Relaxed structures: R-3m Bi2Se3(0001) on P21/m V2O5(001)

3 cells of Bi2Se3(0001) on 2 of V2O5(001), with [1-100] along [010]; the film is strained by +0.4% and −1.2% in the plane and +0.5% along its normal. The learned potential PET-MAD placed the film on the substrate, for up to three pairs of terminations. DFT then relaxed up to 6 Å on each side of the interface, with the rest of the substrate held and the rest of the film rigid, and the same atoms of each slab alone.

The interface (18 Bi, 60 O, 27 Se and 24 V atoms), relaxed in r2SCAN+rVV10:
129
Lattice="-7.0981 0 0 -3.549 -6.2482 0 0 0 64" pbc="T T F"
O -7.982 -4.368 7.178
O -4.433 -4.368 7.178
O -4.438 -0.365 8.559
O -0.889 -0.365 8.559
V -7.984 -4.764 8.682
V -4.435 -4.764 8.682
O -9.762 -4.739 9.294
O -6.213 -4.739 9.294
O -7.988 -2.866 9.424
O -4.439 -2.866 9.424
V -4.439 -1.341 9.98
V -0.89 -1.341 9.98
O -6.213 -1.039 10.441
O -2.664 -1.039 10.441
O -7.989 -5.428 10.922
O -4.439 -5.428 10.922
V -9.764 -5.114 11.368
V -6.215 -5.114 11.368
O -6.213 -3.585 11.897
O -2.664 -3.585 11.897
O -7.988 -1.719 12.069
O -4.439 -1.719 12.069
V -6.214 -1.681 12.673
V -2.665 -1.681 12.673
O -9.76 -6.097 12.799
O -6.211 -6.097 12.799
O -7.985 -4.295 14.17
O -4.436 -4.295 14.17
O -6.211 -2.102 14.18
O -2.662 -2.102 14.18
O -4.436 -0.3 15.551
O -0.887 -0.3 15.551
V -7.985 -4.694 15.695
V -4.436 -4.694 15.695
O -9.76 -4.689 16.295
O -6.211 -4.689 16.295
O -7.985 -2.823 16.449
O -4.436 -2.823 16.449
V -4.436 -1.274 16.98
V -0.887 -1.274 16.98
O -6.211 -0.961 17.451
O -2.662 -0.961 17.451
O -7.985 -5.398 17.895
O -4.436 -5.398 17.895
V -9.76 -5.086 18.366
V -6.211 -5.086 18.366
O -6.211 -3.537 18.897
O -2.662 -3.537 18.897
O -7.985 -1.671 19.051
O -4.436 -1.671 19.051
V -6.211 -1.665 19.651
V -2.662 -1.665 19.651
O -9.76 -6.059 19.795
O -6.211 -6.059 19.795
O -7.985 -4.258 21.166
O -4.436 -4.258 21.166
O -6.211 -2.064 21.176
O -2.662 -2.064 21.176
O -4.435 -0.245 22.551
O -0.886 -0.238 22.55
V -7.985 -4.637 22.679
V -4.436 -4.633 22.681
O -6.211 -4.627 23.284
O -2.659 -4.627 23.284
O -7.984 -2.756 23.429
O -4.435 -2.755 23.441
V -4.435 -1.215 23.969
V -0.886 -1.22 23.963
O -6.207 -0.906 24.446
O -2.663 -0.905 24.446
O -7.984 -5.329 24.904
O -4.435 -5.321 24.898
V -9.759 -5.015 25.357
V -6.209 -5.015 25.356
O -6.211 -3.482 25.9
O -2.659 -3.482 25.902
O -7.984 -1.6 26.012
O -4.435 -1.607 26.078
V -6.221 -1.579 26.634
V -2.649 -1.579 26.636
O -9.767 -5.983 26.797
O -6.201 -5.983 26.797
O -6.315 -2.014 28.138
O -2.556 -2.011 28.141
Se -7.978 -4.491 30.311
Se -0.873 -0.278 30.339
Se -4.423 -2.418 30.41
Bi -3.236 -4.489 31.913
Bi -6.814 -2.4 31.867
Bi -3.243 -0.297 31.89
Se -5.642 -4.471 33.854
Se -2.092 -2.388 33.875
Se -5.636 -0.328 33.864
Bi -8.024 -4.477 35.777
Bi -4.475 -2.394 35.777
Bi -0.926 -0.312 35.777
Se -3.302 -4.48 37.345
Se -6.851 -2.397 37.345
Se -3.302 -0.314 37.345
Se -5.636 -4.473 40.105
Se -2.087 -2.39 40.105
Se -5.636 -0.307 40.105
Bi -8.011 -4.472 41.673
Bi -4.462 -2.389 41.673
Bi -0.913 -0.306 41.673
Se -3.284 -4.476 43.617
Se -6.833 -2.393 43.617
Se -3.284 -0.311 43.617
Bi -5.658 -4.477 45.565
Bi -2.109 -2.394 45.565
Bi -5.658 -0.312 45.565
Se -8.034 -4.48 47.133
Se -4.485 -2.397 47.133
Se -0.936 -0.314 47.133
Se -3.27 -4.473 49.893
Se -6.819 -2.39 49.893
Se -3.27 -0.307 49.893
Bi -5.645 -4.472 51.461
Bi -2.096 -2.389 51.461
Bi -5.645 -0.306 51.461
Se -8.024 -4.474 53.386
Se -4.476 -2.392 53.386
Se -0.926 -0.309 53.386
Bi -3.31 -4.475 55.329
Bi -6.859 -2.392 55.329
Bi -3.31 -0.309 55.329
Se -5.685 -4.476 56.877
Se -2.136 -2.394 56.877
Se -5.685 -0.311 56.877

The strained slab of R-3m Bi2Se3(0001) alone (18 Bi and 27 Se atoms), relaxed in r2SCAN+rVV10:
45
Lattice="-7.0981 0 0 -3.549 -6.2482 0 0 0 40.32" pbc="T T F"
Se -7.976 -4.479 6.903
Se -4.427 -2.397 6.903
Se -0.878 -0.314 6.903
Bi -3.256 -4.48 8.45
Bi -6.805 -2.397 8.45
Bi -3.256 -0.315 8.45
Se -5.636 -4.484 10.392
Se -2.087 -2.401 10.392
Se -5.636 -0.319 10.392
Bi -8.02 -4.485 12.318
Bi -4.471 -2.402 12.318
Bi -0.922 -0.32 12.318
Se -3.298 -4.488 13.886
Se -6.847 -2.405 13.886
Se -3.298 -0.322 13.886
Se -5.633 -4.48 16.646
Se -2.084 -2.398 16.646
Se -5.633 -0.315 16.646
Bi -8.008 -4.48 18.214
Bi -4.459 -2.397 18.214
Bi -0.91 -0.314 18.214
Se -3.281 -4.484 20.158
Se -6.83 -2.401 20.158
Se -3.281 -0.318 20.158
Bi -5.654 -4.485 22.106
Bi -2.105 -2.402 22.106
Bi -5.654 -0.32 22.106
Se -8.03 -4.488 23.674
Se -4.481 -2.405 23.674
Se -0.932 -0.322 23.674
Se -3.267 -4.48 26.434
Se -6.816 -2.398 26.434
Se -3.267 -0.315 26.434
Bi -5.642 -4.48 28.002
Bi -2.093 -2.397 28.002
Bi -5.642 -0.314 28.002
Se -8.021 -4.482 29.926
Se -4.472 -2.4 29.926
Se -0.923 -0.317 29.926
Bi -3.307 -4.482 31.869
Bi -6.856 -2.4 31.869
Bi -3.307 -0.317 31.869
Se -5.681 -4.484 33.417
Se -2.133 -2.401 33.417
Se -5.681 -0.319 33.417
